Relaxed surfaces of La2TiO5 (P21/c)

Miller indices refer to the conventional cell with roughly a = 9.7 Å, b = 7.7 Å, c = 7.2 Å, beta = 108.0°. A slab's termination, or an adsorbate's site, needn't be the most stable one. Unless it was free, the lattice is the bulk crystal's, which may come from another functional.

A (100) slab (8 La, 20 O and 4 Ti atoms), relaxed in r2SCAN with the first 16 atoms held:
32
Lattice="7.1797 0 0 0 7.4341 0 0 0 23.1026" pbc="T T F"
O 0.794 0.634 6.691
O 4.384 3.084 6.691
O 2.207 5.199 6.736
O 5.797 5.953 6.736
La 5.635 0.872 6.968
La 2.045 2.846 6.968
Ti 5.484 4.361 7.449
Ti 1.894 6.79 7.449
O 3.312 0.534 7.64
O 6.902 3.183 7.64
O 5.673 0.869 9.279
O 2.083 2.848 9.279
O 5.251 4.652 9.27
O 1.661 6.499 9.27
La 3.268 0.933 10.081
La 6.858 2.784 10.081
La 2.989 4.65 10.521
La 6.579 6.501 10.521
O 1.008 0.933 11.334
O 4.598 2.784 11.333
O 0.585 4.586 11.322
O 4.175 6.565 11.322
O 2.946 4.252 12.961
O 6.535 6.9 12.962
Ti 0.773 0.643 13.153
Ti 4.362 3.074 13.153
La 0.621 4.588 13.634
La 4.211 6.563 13.634
O 4.046 1.483 13.864
O 0.458 2.235 13.864
O 5.462 4.353 13.912
O 1.872 6.799 13.913

A (100) slab (8 La, 20 O and 4 Ti atoms), relaxed in HSE06+D4 with the first 16 atoms held:
32
Lattice="7.1797 0 0 0 7.4341 0 0 0 23.1026" pbc="T T F"
O 0.794 0.634 6.691
O 4.384 3.084 6.691
O 2.207 5.199 6.736
O 5.797 5.953 6.736
La 5.635 0.872 6.968
La 2.045 2.846 6.968
Ti 5.484 4.361 7.449
Ti 1.894 6.79 7.449
O 3.312 0.534 7.64
O 6.902 3.183 7.64
O 5.673 0.869 9.279
O 2.083 2.848 9.279
O 5.251 4.652 9.27
O 1.661 6.499 9.27
La 3.268 0.933 10.081
La 6.858 2.784 10.081
La 2.982 4.651 10.487
La 6.572 6.5 10.487
O 0.997 0.933 11.295
O 4.587 2.784 11.295
O 0.581 4.59 11.282
O 4.171 6.561 11.282
O 2.942 4.246 12.907
O 6.532 6.905 12.907
Ti 0.764 0.641 13.098
Ti 4.354 3.076 13.098
La 0.621 4.588 13.564
La 4.211 6.564 13.564
O 4.062 1.483 13.789
O 0.472 2.234 13.789
O 5.463 4.35 13.826
O 1.873 6.801 13.826
